Relaxed surfaces of Ba3Ta4O12 (P4/mmm)

Miller indices refer to the conventional cell with roughly a = 4.0 Å, c = 16.2 Å. A slab's termination, or an adsorbate's site, needn't be the most stable one. Unless it was free, the lattice is the bulk crystal's, which may come from another functional.

A (102) slab with Ba2O4 beyond the crystal's formula (Ba11O40Ta12), relaxed in r2SCAN:
63
Lattice="4.0348 0 0 0 18.161 0 0 0 28.4464" pbc="T T F"
O 0 8.802 8.008
O 0 5.881 8.709
O 0 15.215 8.744
Ba 2.017 10.395 8.795
Ba 2.017 16.686 9.196
Ta 0 7.58 9.38
O 0 2.814 9.744
O 2.017 7.648 9.69
O 0 12.1 9.748
Ba 2.017 4.633 9.94
Ta 0 14.027 10.211
O 2.017 14.113 10.177
O 0 0.057 10.6
O 0 9.378 10.646
Ta 0 1.838 11.271
O 0 6.509 11.461
O 2.017 11.007 11.514
O 2.017 1.83 11.571
Ta 0 11.104 11.611
O 0 15.482 11.579
O 0 12.986 12.193
Ba 2.017 8.32 12.315
O 0 3.686 12.374
Ba 2.017 17.33 12.575
Ta 0 5.496 13.132
O 2.017 5.519 13.195
O 0 10.154 13.32
O 0 0.897 13.444
Ta 0 14.566 13.411
O 2.017 14.663 13.445
O 0 7.383 14.148
Ba 2.017 2.806 14.223
O 0 16.389 14.298
O 0 4.714 15.003
O 2.017 9.109 15.001
Ta 0 9.207 15.035
O 0 13.619 15.126
Ta 0 0.116 15.314
O 2.017 0.092 15.252
Ba 2.017 6.442 15.872
O 0 1.925 16.073
Ba 2.017 15.453 16.132
O 0 10.787 16.254
Ta 0 12.668 16.835
O 2.017 3.781 16.876
O 0 8.29 16.867
O 2.017 12.765 16.932
O 0 17.263 16.985
Ta 0 3.773 17.175
O 0 5.555 17.847
O 0 14.394 17.8
Ta 0 9.745 18.235
O 2.017 9.659 18.27
Ba 2.017 0.978 18.506
O 0 2.797 18.703
O 0 11.673 18.698
O 2.017 16.124 18.756
Ta 0 16.193 19.066
Ba 2.017 7.086 19.25
O 0 8.558 19.702
Ba 2.017 13.377 19.652
O 0 17.892 19.738
O 0 14.97 20.438

A (102) slab with Ba3Ta2O10 beyond the crystal's formula (Ba12O46Ta14), relaxed in r2SCAN:
72
Lattice="4.0348 0 0 0 18.161 0 0 0 32.061" pbc="T T F"
O 0 8.605 8.118
Ba 2.017 10.455 8.811
O 2.017 7.246 9.59
Ta 0 7.613 9.653
O 0 11.585 9.847
O 0 2.978 9.851
Ba 2.017 4.481 10.421
O 0 0.135 10.604
O 0 9.057 10.768
Ta 0 1.809 11.292
O 0 6.291 11.316
O 2.017 1.93 11.574
O 2.017 10.849 11.557
Ta 0 11.146 11.678
O 0 15.433 11.721
Ba 2.017 17.076 11.827
O 0 3.711 12.474
Ba 2.017 8.287 12.499
O 0 12.745 12.59
Ta 0 5.496 13.239
O 2.017 5.505 13.225
O 0 0.981 13.342
O 0 9.91 13.294
Ta 0 14.541 13.3
O 2.017 14.64 13.481
O 0 7.285 14.101
Ba 2.017 2.766 14.178
O 0 16.428 14.297
Ta 0 0.053 15.058
O 2.017 0.088 15.132
O 0 4.615 15.101
O 2.017 9.139 15.074
Ta 0 9.298 15.194
O 0 13.838 15.336
O 0 1.909 16.031
Ba 2.017 6.493 16.016
O 0 10.99 16.031
Ba 2.017 15.486 16.045
O 0 8.141 16.725
O 2.017 3.73 16.929
Ta 0 12.681 16.867
Ta 0 3.765 17.003
O 2.017 12.84 16.987
O 0 17.364 16.96
O 0 5.551 17.764
Ba 2.017 1.053 17.883
O 0 14.694 17.96
O 2.017 7.339 18.58
O 0 2.838 18.719
Ta 0 7.438 18.761
O 0 12.07 18.767
Ta 0 16.483 18.822
O 2.017 16.474 18.836
O 0 9.235 19.471
O 0 0.108 19.587
Ba 2.017 13.692 19.562
Ba 2.017 4.903 20.234
O 0 6.547 20.34
Ta 0 10.833 20.383
O 2.017 1.889 20.487
O 2.017 11.131 20.504
O 0 15.688 20.745
Ta 0 2.01 20.769
O 0 12.922 21.293
O 0 3.683 21.457
Ba 2.017 17.498 21.64
O 0 0.841 22.21
O 0 10.394 22.214
Ta 0 14.366 22.408
O 2.017 14.734 22.471
Ba 2.017 11.524 23.25
O 0 13.374 23.943

A (102) slab with Ba4Ta2O10 beyond the crystal's formula (Ba10O34Ta10), relaxed in r2SCAN:
54
Lattice="4.0348 0 0 0 18.161 0 0 0 28.456" pbc="T T F"
O 0 4.853 8.125
Ba 2.017 6.33 8.725
O 0 1.939 8.824
Ta 0 3.623 9.543
O 0 8.238 9.739
Ba 2.017 0.53 9.75
O 2.017 3.774 9.762
O 0 16.899 9.798
O 0 5.559 10.727
Ba 2.017 10.251 10.675
Ta 0 7.39 11.445
O 0 2.859 11.529
O 2.017 7.356 11.491
O 0 11.552 11.523
O 2.017 16.434 11.635
Ta 0 16.5 11.601
O 0 0.106 12.316
Ba 2.017 4.608 12.392
O 0 9.072 12.472
Ta 0 1.904 13.244
O 2.017 1.901 13.292
O 2.017 10.891 13.296
O 0 6.426 13.407
Ta 0 11.107 13.355
O 0 15.569 13.378
O 0 3.702 14.228
Ba 2.017 8.287 14.213
O 0 12.783 14.228
Ba 2.017 17.278 14.243
O 0 0.978 15.049
O 0 9.996 15.078
Ta 0 14.458 15.101
Ta 0 5.5 15.212
O 2.017 5.503 15.164
O 2.017 14.674 15.16
O 0 16.493 15.984
Ba 2.017 2.796 16.064
O 0 7.298 16.14
O 2.017 9.131 16.821
O 0 4.545 16.927
Ta 0 9.065 16.855
O 0 14.013 16.933
Ta 0 0.014 17.011
O 2.017 0.048 16.965
O 0 1.845 17.729
Ba 2.017 15.314 17.781
O 2.017 3.63 18.694
Ba 2.017 6.874 18.706
O 0 8.666 18.658
O 0 17.327 18.717
Ta 0 3.781 18.913
O 0 5.465 19.632
Ba 2.017 1.074 19.731
O 0 2.551 20.331
